Relaxed structures from a DFT study of a Ga vacancy near the interface of Al2O3 on GaN(0001)

They can include metastable forms and reference structures, such as a clean host or a free molecule. Learned potentials proposed many of the starting structures, and made any amorphous part.

A periodic cell (Al52Ga74H4N75O79, charge -1), relaxed in r2SCAN:
284
Lattice="11.4785 0 0 -0.4415 11.47 0 -0.3313 -0.3754 23.6772" pbc="T T T"
N 7.863 5.497 0.028
N 0.796 10.087 0.023
N 8.742 2.456 0.105
N 2.528 4.002 0.074
N 10.954 4.781 0.109
N 6.965 8.553 0.142
N 6.542 0.173 0.228
N 0.339 1.686 0.183
N 4.753 6.263 0.16
N 1.687 7.061 0.236
N 3.912 9.367 0.176
N 10.049 7.831 0.278
N 9.156 10.888 0.273
Ga 5.161 1.483 0.676
Ga 2.159 2.192 0.707
Ga 7.357 3.738 0.677
Ga 2.548 10.625 0.741
Ga 10.478 3.006 0.77
Ga 4.312 4.47 0.755
Ga 1.223 5.241 0.794
Ga 9.58 6.002 0.799
Ga 6.559 6.751 0.775
Ga 3.484 7.575 0.81
Ga 0.345 8.356 0.831
Ga 5.673 9.827 0.828
Ga 10.968 11.334 0.795
Ga 8.304 0.73 0.853
Ga 8.69 9.081 0.883
N 5.186 1.444 2.66
N 2.112 2.199 2.671
N 10.503 2.964 2.717
N 7.395 3.729 2.67
N 4.305 4.494 2.712
N 1.222 5.254 2.72
N 9.615 6.007 2.735
N 6.535 6.789 2.729
N 3.446 7.569 2.732
N 2.548 10.621 2.69
N 10.954 11.369 2.726
N 8.291 0.691 2.776
N 0.36 8.326 2.757
N 8.73 9.092 2.795
N 5.657 9.855 2.76
Ga 3.43 0.929 3.347
Ga 5.638 3.219 3.334
Ga 6.51 0.186 3.369
Ga 0.353 1.685 3.366
Ga 8.727 2.484 3.372
Ga 2.541 3.98 3.364
Ga 10.942 4.747 3.383
Ga 7.848 5.502 3.365
Ga 4.76 6.282 3.362
Ga 1.675 7.042 3.398
Ga 10.076 7.799 3.415
Ga 6.971 8.57 3.414
Ga 3.871 9.358 3.368
Ga 0.8 10.098 3.423
Ga 9.186 10.879 3.402
N 6.52 0.186 5.318
N 3.442 0.951 5.303
N 0.336 1.699 5.32
N 8.733 2.465 5.328
N 5.637 3.228 5.293
N 2.535 3.966 5.319
N 10.932 4.735 5.336
N 7.833 5.496 5.314
N 4.774 6.294 5.312
N 1.794 6.91 5.262
N 9.895 7.743 5.288
N 3.876 9.364 5.318
N 0.838 10.28 5.291
N 9.182 10.882 5.346
N 6.962 8.596 5.353
Ga 4.303 4.509 5.92
Ga 6.542 6.801 5.95
Ga 3.405 7.584 5.949
Ga 8.291 0.675 5.965
Ga 5.19 1.452 5.952
Ga 2.096 2.186 5.972
Ga 10.5 2.961 5.983
Ga 7.4 3.731 5.956
Ga 1.204 5.279 5.984
Ga 9.617 6.027 5.973
Ga 8.78 9.088 5.987
Ga 5.633 9.875 5.963
Ga 2.538 10.62 5.981
Ga 10.951 11.355 6.003
N 8.287 0.671 7.92
N 5.173 1.456 7.899
N 2.091 2.199 7.936
N 10.509 2.956 7.945
N 7.406 3.737 7.907
N 4.307 4.514 7.868
N 9.595 6.015 7.923
N 6.537 6.816 7.897
N 3.425 7.58 7.899
N 8.75 9.099 7.933
N 5.623 9.887 7.911
N 2.535 10.639 7.93
N -0.087 -0.083 7.956
N 1.208 5.256 7.957
N 0.326 8.328 8.124
Ga 8.731 2.453 8.543
Ga 5.625 3.238 8.504
Ga 2.561 3.983 8.532
Ga 4.759 6.307 8.479
Ga 1.655 7.073 8.532
Ga 6.971 8.62 8.512
Ga 3.851 9.366 8.54
Ga 6.506 0.206 8.557
Ga 3.418 0.933 8.582
Ga 0.342 1.672 8.625
Ga 10.898 4.756 8.576
Ga 7.837 5.529 8.556
Ga 10.066 7.795 8.563
Ga 0.78 10.081 8.591
Ga 9.191 10.88 8.582
N 5.623 3.258 10.434
N 4.775 6.325 10.408
N 6.978 8.67 10.448
N 6.479 0.255 10.508
N 3.395 0.933 10.543
N 8.731 2.456 10.484
N 2.594 3.977 10.5
N 7.804 5.533 10.523
N 3.846 9.38 10.486
N 9.208 10.892 10.533
N 0.338 1.644 10.628
N 10.868 4.747 10.557
N 1.7 7.024 10.565
N 10.041 7.75 10.553
N 0.799 10.044 10.594
Ga 7.384 3.723 11.049
Ga 1.219 5.222 10.994
Ga 10.469 2.935 11.136
Ga 4.367 4.564 11.061
Ga 6.503 6.873 11.062
Ga 3.478 7.589 11.08
Ga 8.764 9.112 11.088
Ga 5.624 9.925 11.055
Ga 8.273 0.672 11.178
Ga 5.138 1.527 11.17
Ga 2.116 2.218 11.196
Ga 0.331 8.242 11.206
Ga 2.531 10.619 11.207
Ga 9.525 6.022 11.27
Ga -0.517 11.279 11.296
H 8.299 0.629 12.713
O 1.098 5.03 12.832
O 6.578 7.383 12.833
O 7.31 3.378 12.879
O 4.759 4.783 12.912
O 3.879 7.514 12.888
O 9.061 8.975 12.927
O 5.341 9.997 12.877
O 4.784 1.945 12.952
O 1.832 2.457 13.043
O 10.39 3.006 13.082
O 9.022 6.131 13.139
O -0.259 10.724 13.102
O 2.56 10.849 13.101
O 0.214 7.866 13.155
Al 5.598 3.321 13.74
Al 8.136 7.675 13.654
Al 0.507 3.593 13.782
Al 5.293 8.38 13.798
Al 8.725 2.907 13.879
Al 4.016 6.072 13.913
Al 0.827 6.389 13.918
Al 4.172 10.89 13.931
Al 10.568 9.207 14.052
Al 1.129 11.151 14.3
Al 2.842 2.412 14.519
O 8.645 1.337 14.753
O -0.297 5.246 14.823
O 2.413 6.209 14.756
Al 9.333 5.739 14.91
O 6.961 8.619 14.853
O 5.524 0.471 15.011
O 4.112 3.61 14.997
O 4.249 9.418 14.97
O 5.074 6.854 15.062
O 9.643 7.626 15.104
O 0.411 0.798 15.164
O 3.03 0.767 15.235
O 6.638 2.982 15.229
O 8.971 4.018 15.184
O 0.716 9.643 15.234
O 9.441 10.246 15.218
Al 10.14 0.503 15.358
O 1.353 3.159 15.357
Al 7.014 1.178 15.586
O 7.521 5.94 15.658
Al 7.958 9.639 15.938
Al 6.494 7.318 16.122
Al 7.457 4.221 16.29
Al 4.487 0.847 16.497
Al 2.41 6.494 16.505
Al 0.621 1.973 16.625
Al -0.166 5.059 16.623
O 7.245 11.092 16.552
Al 4.343 3.97 16.724
Al 4.064 9.159 16.658
O 10.32 1.431 16.839
O 2.576 8.22 16.845
O 0.743 6.48 16.924
Al 0.976 9.122 16.889
O 9.725 5.827 16.96
Al 9.62 7.614 17.015
O 7.968 8.274 17.083
O 6.141 1.441 17.206
O 3.813 2.378 17.287
O 5.323 8.057 17.346
O 5.92 4.526 17.373
O 3.231 5.224 17.41
O 10.77 8.904 17.435
O -0.029 3.547 17.501
O 3.97 10.756 17.454
O 8.501 3.819 17.772
Al 9.563 2.461 18.02
Al 7.143 0.369 18.073
O 1.494 1.391 18.109
O 1.556 9.866 18.474
Al 9.059 5.362 18.692
O 8.489 1.191 18.753
Al 3.314 2.331 18.98
O 9.696 7.228 19.001
Al 5.069 7.679 19.061
Al 10.263 9.3 19.119
Al 1.525 -0.013 19.205
Al 5.894 4.642 19.203
O 5.901 10.797 19.246
O 2.133 3.681 19.333
O 8.673 10.124 19.339
O -0.636 11.018 19.312
Al 0.309 3.468 19.378
O 10.708 4.961 19.439
Al 2.926 5.324 19.369
O 4.647 6.013 19.417
O 3.744 8.816 19.415
Al 4.085 10.658 19.354
O 10.561 2.197 19.501
O 1.678 6.646 19.462
O 3.392 0.61 19.59
Al 1.942 8.451 19.646
Al 9.856 0.502 19.674
O 4.812 3.273 19.672
O 7.537 5.213 19.701
Al -0.193 6.667 19.808
O 6.498 8.094 19.929
Al 7.108 9.688 19.859
O 0.116 8.503 20.072
O 1.579 -0.274 21.132
O 6.731 2.085 21.338
O 0.539 3.625 21.3
O 3.047 5.132 21.296
O 3.976 10.626 21.314
O 9.316 0.628 21.404
O 3.4 2.288 21.538
O 5.807 4.774 21.521
O 10.783 6.316 21.547
O 2.041 8.658 21.463
Al 5.241 2.941 21.563
O 8.961 3.855 21.57
O 7.237 9.759 21.627
Al 3.163 0.46 21.68
Al 7.604 5.132 21.653
O 8.022 6.922 21.716
O 4.828 7.642 21.731
O 10.02 9.263 21.721
Al 0.475 9.595 21.762
Al 8.345 2.132 21.898
Al 2.234 3.643 21.871
Al 10.607 4.516 21.912
Al 6.631 8.069 21.887
Al 4.478 5.896 21.981
Al 3.667 9.007 22.006
Al 9.63 7.525 22.135
Al 8.761 10.477 22.138
H -0.011 1.292 22.839
H 6.247 -0.23 22.884
H 1.349 6.714 22.894
N 3.094 0.512 23.644
N 5.26 2.866 23.643

A periodic cell (Al52Ga74H4N75O79, charge -1), relaxed in r2SCAN:
284
Lattice="11.4785 0 0 -0.4415 11.47 0 -0.3313 -0.3754 23.6772" pbc="T T T"
N 7.877 5.544 0.036
N 8.752 2.505 0.109
N 2.535 4.054 0.083
N 10.968 4.83 0.13
N 6.976 8.593 0.149
N 0.807 10.133 0.057
N 6.555 0.217 0.223
N 0.343 1.725 0.221
N 4.76 6.307 0.173
N 3.912 9.413 0.205
N 1.688 7.114 0.264
N 10.07 7.876 0.289
N 9.18 10.935 0.298
Ga 5.176 1.531 0.677
Ga 2.168 2.246 0.715
Ga 7.37 3.791 0.691
Ga 10.482 3.061 0.786
Ga 4.32 4.517 0.773
Ga 1.234 5.298 0.826
Ga 9.592 6.056 0.826
Ga 6.569 6.794 0.795
Ga 3.487 7.613 0.84
Ga 5.686 9.872 0.833
Ga 2.545 10.666 0.797
Ga 8.314 0.779 0.854
Ga 0.355 8.411 0.891
Ga 8.703 9.118 0.897
Ga 10.99 11.369 0.858
N 5.203 1.51 2.653
N 2.123 2.279 2.67
N 10.502 3.045 2.725
N 7.407 3.799 2.682
N 4.315 4.554 2.728
N 1.231 5.327 2.748
N 6.547 6.844 2.747
N 8.292 0.761 2.773
N 9.627 6.078 2.756
N 3.451 7.616 2.756
N 0.366 8.397 2.81
N 8.735 9.146 2.8
N 5.671 9.914 2.76
N 2.53 10.673 2.768
N 10.978 11.417 2.804
Ga 3.444 1.014 3.323
Ga 0.361 1.778 3.344
Ga 5.652 3.286 3.344
Ga 6.514 0.245 3.366
Ga 8.733 2.551 3.381
Ga 2.547 4.061 3.391
Ga 10.953 4.83 3.416
Ga 7.87 5.57 3.399
Ga 4.772 6.343 3.391
Ga 6.983 8.627 3.429
Ga 3.893 9.398 3.367
Ga 9.168 10.932 3.39
Ga 1.675 7.111 3.486
Ga 10.082 7.865 3.488
Ga 0.79 10.117 3.582
N 6.513 0.254 5.316
N 3.476 1.083 5.265
N 0.338 1.86 5.284
N 8.741 2.541 5.34
N 5.663 3.312 5.303
N 2.544 4.058 5.347
N 4.803 6.363 5.341
N 1.75 7.063 5.346
N 9.994 7.871 5.35
N 3.912 9.409 5.308
N 9.14 10.955 5.326
N 10.95 4.851 5.37
N 7.877 5.572 5.351
N 6.972 8.664 5.369
N 0.828 10.348 5.542
Ga 11.306 0.111 5.87
Ga 5.216 1.547 5.942
Ga 2.108 2.288 5.948
Ga 4.316 4.584 5.926
Ga 2.68 10.765 5.856
Ga 8.273 0.752 5.958
Ga 10.501 3.092 5.98
Ga 7.418 3.819 5.966
Ga 1.231 5.417 6.007
Ga 9.659 6.173 5.995
Ga 6.565 6.863 5.959
Ga 3.397 7.623 5.954
Ga 8.799 9.127 5.976
Ga 5.657 9.928 5.958
Ga 0.788 10.161 7.62
N 11.33 0.024 7.835
N 2.624 10.715 7.818
N 8.273 0.724 7.919
N 5.182 1.516 7.895
N 2.087 2.271 7.918
N 7.422 3.804 7.93
N 4.311 4.565 7.885
N 6.549 6.864 7.921
N 3.409 7.627 7.932
N 5.649 9.931 7.916
N 10.512 3.037 7.953
N 1.205 5.407 8.027
N 9.66 6.147 7.986
N 8.789 9.132 7.955
Ga 3.416 0.987 8.53
Ga 8.737 2.498 8.538
Ga 5.631 3.289 8.511
Ga 2.555 4.057 8.53
Ga 4.767 6.352 8.491
Ga 6.987 8.662 8.525
Ga 3.867 9.409 8.502
Ga 9.183 10.924 8.539
Ga 6.496 0.251 8.56
Ga 0.338 1.717 8.57
Ga 10.91 4.822 8.614
Ga 7.869 5.595 8.572
Ga 1.711 7.172 8.75
Ga 10.074 7.905 8.745
N 0.484 8.819 8.928
N 0.677 9.651 10.348
N 4.766 6.306 10.424
N 3.843 9.33 10.45
N 6.44 0.256 10.525
N 3.351 0.858 10.491
N 8.719 2.43 10.485
N 5.592 3.225 10.452
N 2.592 3.923 10.499
N 7.777 5.504 10.544
N 6.95 8.664 10.469
N 9.158 10.846 10.492
N 0.318 1.552 10.567
N 10.862 4.7 10.604
N 1.713 6.934 10.714
N 9.984 7.678 10.669
Ga 7.36 3.688 11.042
Ga 2.084 2.148 11.13
Ga 10.463 2.866 11.136
Ga 4.354 4.547 11.072
Ga 1.221 5.128 11.055
Ga 6.489 6.86 11.08
Ga 3.492 7.562 11.132
Ga 8.718 9.087 11.139
Ga 5.594 9.923 11.073
Ga 2.48 10.508 11.056
Ga -0.542 11.142 11.117
Ga 8.25 0.651 11.173
Ga 5.07 1.501 11.176
Ga 9.483 5.943 11.328
Ga 0.271 8.053 11.381
H 8.302 0.557 12.704
O 7.289 3.316 12.871
O 4.781 4.793 12.917
O 1.122 4.914 12.89
O 6.559 7.375 12.851
O 3.88 7.516 12.928
O 5.285 10.007 12.888
O -0.198 10.547 12.908
O 4.63 2.002 12.978
O 1.817 2.329 12.969
O 9.036 8.934 12.963
O 2.51 10.76 12.964
O 10.393 2.941 13.085
O 8.996 6.084 13.185
O 0.191 7.737 13.253
Al 8.109 7.63 13.69
Al 5.603 3.328 13.755
Al 0.549 3.44 13.777
Al 5.281 8.403 13.823
Al 8.721 2.889 13.882
Al 4.038 6.067 13.937
Al 0.844 6.263 13.986
Al 4.075 10.9 13.955
Al 10.549 9.122 14.08
Al 1.102 11.073 14.173
Al 2.994 2.308 14.33
O 8.653 1.314 14.733
O 2.44 6.161 14.783
O -0.298 5.185 14.877
O 6.947 8.613 14.868
O 5.56 0.465 14.974
O 0.408 0.741 15.034
O 4.14 3.585 14.984
Al 9.341 5.714 14.952
O 4.219 9.426 14.986
O 3.122 0.635 15.084
O 5.072 6.856 15.096
O 9.633 7.614 15.124
O 6.651 2.965 15.226
O 8.956 3.996 15.188
O 0.69 9.607 15.19
O 9.449 10.232 15.188
Al 10.149 0.487 15.324
O 1.463 3.039 15.292
Al 7.038 1.158 15.575
O 7.517 5.933 15.676
Al 7.971 9.627 15.932
Al 6.493 7.316 16.148
Al 7.455 4.203 16.301
Al 4.534 0.826 16.484
Al 2.427 6.49 16.523
O 7.275 11.084 16.547
Al 0.685 1.942 16.559
Al 4.337 3.947 16.711
Al -0.162 5.071 16.668
Al 4.066 9.161 16.677
O 10.381 1.433 16.78
O 2.58 8.22 16.837
O 0.748 6.503 16.915
Al 0.972 9.11 16.865
O 9.719 5.823 16.96
Al 9.615 7.612 17.046
O 7.966 8.274 17.09
O 6.172 1.425 17.194
O 3.835 2.341 17.268
O 5.918 4.503 17.371
O 3.234 5.204 17.416
O 5.327 8.067 17.366
O 10.764 8.92 17.423
O 0.026 3.53 17.47
O 3.991 10.761 17.462
O 8.528 3.804 17.772
O 1.529 1.338 18.03
Al 9.626 2.458 17.977
Al 7.183 0.366 18.068
O 1.556 9.859 18.456
O 8.543 1.193 18.713
Al 9.066 5.353 18.694
Al 3.353 2.331 18.971
O 9.702 7.227 18.988
Al 5.076 7.701 19.085
Al 10.287 9.327 19.115
Al 1.55 -0.012 19.183
Al 5.901 4.655 19.201
O 2.154 3.665 19.329
O 8.694 10.136 19.341
O 5.927 10.82 19.256
O -0.614 11.036 19.315
Al 0.334 3.485 19.374
O 10.744 4.978 19.386
Al 2.945 5.322 19.377
O 4.659 6.028 19.408
O 3.748 8.839 19.42
Al 4.109 10.676 19.371
O 10.603 2.204 19.477
O 1.696 6.652 19.46
O 3.403 0.621 19.591
Al 9.882 0.523 19.679
O 4.823 3.287 19.671
O 7.545 5.226 19.696
Al 1.946 8.463 19.653
Al -0.184 6.679 19.801
O 6.505 8.123 19.949
Al 7.132 9.71 19.877
O 0.121 8.506 20.063
O 1.594 -0.254 21.135
O 6.745 2.121 21.339
O 0.55 3.663 21.298
O 3.068 5.145 21.293
O 3.985 10.648 21.328
O 9.332 0.661 21.405
O 5.818 4.808 21.523
O 10.782 6.329 21.533
O 2.042 8.681 21.474
O 3.414 2.308 21.555
Al 5.254 2.973 21.581
O 8.982 3.89 21.57
O 7.271 9.788 21.641
Al 3.169 0.482 21.702
Al 7.618 5.168 21.664
O 8.04 6.957 21.719
O 4.83 7.675 21.741
O 10.052 9.298 21.737
Al 0.49 9.633 21.796
Al 8.358 2.169 21.906
Al 2.245 3.668 21.884
Al 10.624 4.544 21.943
Al 6.644 8.101 21.904
Al 4.486 5.925 21.998
Al 3.664 9.036 22.035
Al 9.652 7.555 22.147
Al 8.791 10.514 22.162
H 6.259 -0.188 22.88
H -0.02 1.304 22.878
H 1.341 6.777 22.922
N 5.271 2.915 23.649
N 3.1 0.547 23.67

A periodic cell (Al52Ga74H4N75O79, charge +1), relaxed in r2SCAN:
284
Lattice="11.4785 0 0 -0.4415 11.47 0 -0.3313 -0.3754 23.6772" pbc="T T T"
N 7.872 5.496 0.045
N 8.747 2.454 0.116
N 2.531 4 0.079
N 10.962 4.783 0.141
N 0.8 10.07 0.059
N 6.545 0.166 0.236
N 0.34 1.677 0.199
N 4.757 6.259 0.178
N 6.975 8.551 0.161
N 3.909 9.356 0.199
N 1.691 7.056 0.268
N 10.063 7.831 0.314
N 9.162 10.886 0.294
Ga 5.164 1.477 0.669
Ga 2.163 2.186 0.698
Ga 7.362 3.736 0.674
Ga 4.32 4.458 0.744
Ga 10.481 3.002 0.774
Ga 1.236 5.239 0.806
Ga 9.583 6.005 0.819
Ga 6.567 6.747 0.774
Ga 3.487 7.564 0.82
Ga 5.676 9.822 0.829
Ga 2.547 10.619 0.756
Ga 10.974 11.324 0.813
Ga 8.305 0.728 0.854
Ga 0.358 8.344 0.875
Ga 8.697 9.08 0.901
N 5.186 1.434 2.663
N 2.114 2.189 2.672
N 10.509 2.969 2.728
N 7.403 3.728 2.677
N 4.317 4.479 2.709
N 6.544 6.784 2.736
N 2.535 10.609 2.72
N 8.288 0.691 2.784
N 1.244 5.254 2.761
N 9.624 6.021 2.77
N 3.451 7.548 2.768
N 0.39 8.293 2.832
N 8.74 9.085 2.825
N 5.651 9.848 2.769
N 10.959 11.357 2.754
Ga 3.432 0.922 3.339
Ga 5.649 3.204 3.322
Ga 2.564 3.955 3.348
Ga 4.784 6.256 3.345
Ga 6.508 0.18 3.364
Ga 0.355 1.685 3.358
Ga 8.731 2.484 3.368
Ga 10.945 4.75 3.38
Ga 7.853 5.497 3.362
Ga 6.968 8.566 3.406
Ga 3.868 9.353 3.364
Ga 9.18 10.883 3.401
Ga 1.711 7.013 3.453
Ga 10.087 7.806 3.455
Ga 0.792 10.085 3.46
N 6.502 0.17 5.319
N 3.426 0.935 5.305
N 0.333 1.711 5.319
N 8.745 2.48 5.332
N 5.649 3.213 5.289
N 2.55 3.974 5.312
N 10.976 4.791 5.342
N 7.843 5.508 5.32
N 4.759 6.275 5.305
N 3.819 9.313 5.323
N 9.984 7.802 5.371
N 6.945 8.594 5.353
N 0.778 10.186 5.366
N 9.163 10.894 5.355
Ga 5.18 1.443 5.936
Ga 7.403 3.736 5.943
Ga 4.325 4.484 5.905
Ga 1.283 5.34 5.895
Ga 6.528 6.801 5.934
Ga 3.333 7.494 5.853
Ga 5.601 9.853 5.943
Ga 11.372 -0.085 5.974
Ga 8.273 0.687 5.956
Ga 2.092 2.192 5.955
Ga 10.517 2.989 5.965
Ga 9.613 6.043 5.951
Ga 8.741 9.104 5.961
Ga 2.515 10.617 5.953
N 0.373 8.27 6.495
N 0.245 8.385 7.683
N 3.386 7.578 7.838
N -0.113 -0.073 7.95
N 8.271 0.678 7.918
N 5.162 1.457 7.889
N 2.076 2.202 7.927
N 10.501 2.974 7.935
N 7.396 3.739 7.902
N 4.302 4.514 7.857
N 1.199 5.287 7.902
N 9.584 6.018 7.917
N 6.528 6.824 7.889
N 8.729 9.117 7.93
N 5.598 9.891 7.899
N 2.519 10.638 7.918
Ga 8.72 2.459 8.541
Ga 5.62 3.233 8.504
Ga 2.566 3.971 8.512
Ga 4.766 6.297 8.459
Ga 6.928 8.632 8.513
Ga 3.842 9.367 8.521
Ga 6.49 0.212 8.556
Ga 3.424 0.954 8.575
Ga 0.322 1.705 8.623
Ga 10.888 4.758 8.57
Ga 7.804 5.514 8.556
Ga 1.803 6.929 8.627
Ga 9.856 7.754 8.622
Ga 0.805 10.274 8.648
Ga 9.16 10.902 8.594
N 5.61 3.259 10.432
N 4.756 6.334 10.386
N 6.964 8.679 10.445
N 6.46 0.264 10.507
N 3.379 0.927 10.528
N 8.725 2.461 10.479
N 2.58 3.989 10.473
N 10.861 4.753 10.544
N 7.795 5.543 10.518
N 1.675 7.038 10.54
N 10.051 7.767 10.522
N 3.832 9.376 10.459
N 9.193 10.899 10.536
N 0.324 1.639 10.614
N 0.775 10.016 10.552
Ga 1.201 5.204 11.013
Ga 10.458 2.933 11.15
Ga 7.373 3.724 11.05
Ga 4.36 4.567 11.06
Ga 6.489 6.879 11.07
Ga 3.49 7.604 11.096
Ga 8.736 9.133 11.11
Ga 5.608 9.939 11.069
Ga 8.25 0.686 11.188
Ga 5.118 1.532 11.182
Ga 2.103 2.218 11.179
Ga 2.531 10.613 11.205
Ga 9.516 6.014 11.286
Ga 0.313 8.244 11.255
Ga -0.542 11.284 11.313
H 8.281 0.615 12.72
O 1.11 5.035 12.833
O 6.569 7.4 12.829
O 7.306 3.362 12.867
O 4.777 4.797 12.895
O 3.868 7.519 12.886
O 9.068 8.949 12.917
O 5.293 10.02 12.875
O 4.724 1.972 12.959
O 1.835 2.454 13.004
O 10.399 3.014 13.077
O 9.033 6.132 13.131
O 0.221 7.838 13.13
O -0.253 10.69 13.08
O 2.532 10.811 13.07
Al 8.126 7.667 13.673
Al 5.605 3.326 13.751
Al 0.53 3.584 13.794
Al 5.283 8.414 13.816
Al 8.724 2.912 13.891
Al 4.037 6.075 13.913
Al 0.847 6.382 13.945
Al 4.125 10.931 13.97
Al 10.557 9.188 14.088
Al 1.126 11.104 14.308
Al 2.905 2.374 14.448
O 8.672 1.337 14.745
O -0.266 5.231 14.835
O 2.44 6.197 14.751
O 6.961 8.638 14.846
Al 9.356 5.744 14.924
O 5.568 0.487 15.002
O 4.137 3.61 14.981
O 4.246 9.445 14.982
O 5.08 6.878 15.057
O 9.651 7.636 15.092
O 3.105 0.704 15.155
O 0.445 0.757 15.189
O 6.669 2.985 15.216
O 8.975 4.034 15.175
O 0.699 9.576 15.215
O 9.441 10.259 15.207
O 1.415 3.11 15.318
Al 10.165 0.515 15.377
Al 7.049 1.184 15.594
O 7.531 5.962 15.639
Al 7.962 9.654 15.938
Al 6.5 7.334 16.129
Al 7.46 4.238 16.282
Al 4.534 0.851 16.502
Al 2.448 6.517 16.494
Al 0.664 2.006 16.628
Al -0.128 5.129 16.649
O 7.27 11.107 16.564
Al 4.334 3.97 16.717
Al 4.087 9.182 16.676
O 10.349 1.515 16.813
O 0.745 6.617 16.828
O 2.623 8.228 16.84
O 9.74 5.842 16.947
Al 0.964 9.018 16.878
Al 9.608 7.624 17.037
O 7.962 8.282 17.074
O 6.171 1.458 17.208
O 3.82 2.367 17.264
O 5.917 4.535 17.355
O 3.208 5.216 17.402
O 5.338 8.067 17.354
O 10.743 8.925 17.432
O 0.096 3.615 17.49
O 3.999 10.775 17.47
O 8.509 3.837 17.763
Al 9.537 2.46 18.026
Al 7.149 0.37 18.086
O 1.533 1.398 18.112
O 1.545 9.833 18.457
Al 9.061 5.37 18.7
O 8.504 1.185 18.758
Al 3.296 2.313 18.957
O 9.688 7.221 18.996
Al 5.077 7.683 19.07
Al 10.281 9.331 19.117
Al 1.547 -0.031 19.19
Al 5.891 4.638 19.191
O 5.917 10.8 19.264
O -0.621 11.044 19.301
Al 0.322 3.491 19.373
O 2.151 3.678 19.366
O 10.714 4.975 19.428
Al 2.928 5.327 19.38
O 4.647 6.013 19.409
O 1.664 6.644 19.44
O 3.749 8.819 19.427
O 8.691 10.132 19.369
Al 4.104 10.657 19.377
O 10.57 2.221 19.476
O 3.397 0.598 19.603
Al 9.876 0.519 19.689
O 4.814 3.266 19.662
O 7.535 5.208 19.705
Al 1.942 8.449 19.652
Al -0.206 6.676 19.828
O 6.504 8.098 19.945
Al 7.123 9.69 19.878
O 0.108 8.506 20.082
O 1.586 -0.296 21.139
O 6.741 2.085 21.341
O 0.536 3.633 21.308
O 3.046 5.146 21.307
O 3.982 10.618 21.335
O 9.339 0.638 21.419
Al 5.245 2.935 21.548
O 5.808 4.771 21.535
O 2.041 8.636 21.476
O 3.41 2.283 21.557
O 8.97 3.859 21.586
O 10.783 6.315 21.565
O 7.25 9.761 21.647
Al 3.164 0.453 21.681
Al 7.607 5.132 21.651
O 8.031 6.921 21.736
O 4.836 7.64 21.75
O 10.035 9.263 21.759
Al 0.48 9.584 21.781
Al 8.352 2.135 21.906
Al 2.238 3.643 21.859
Al 10.612 4.517 21.936
Al 6.64 8.07 21.897
Al 4.483 5.895 21.992
Al 3.666 8.998 22.018
Al 9.637 7.527 22.164
Al 8.774 10.481 22.151
H 6.253 -0.242 22.892
H -0.019 1.276 22.855
H 1.346 6.718 22.925
N 5.269 2.858 23.649
N 3.095 0.502 23.656
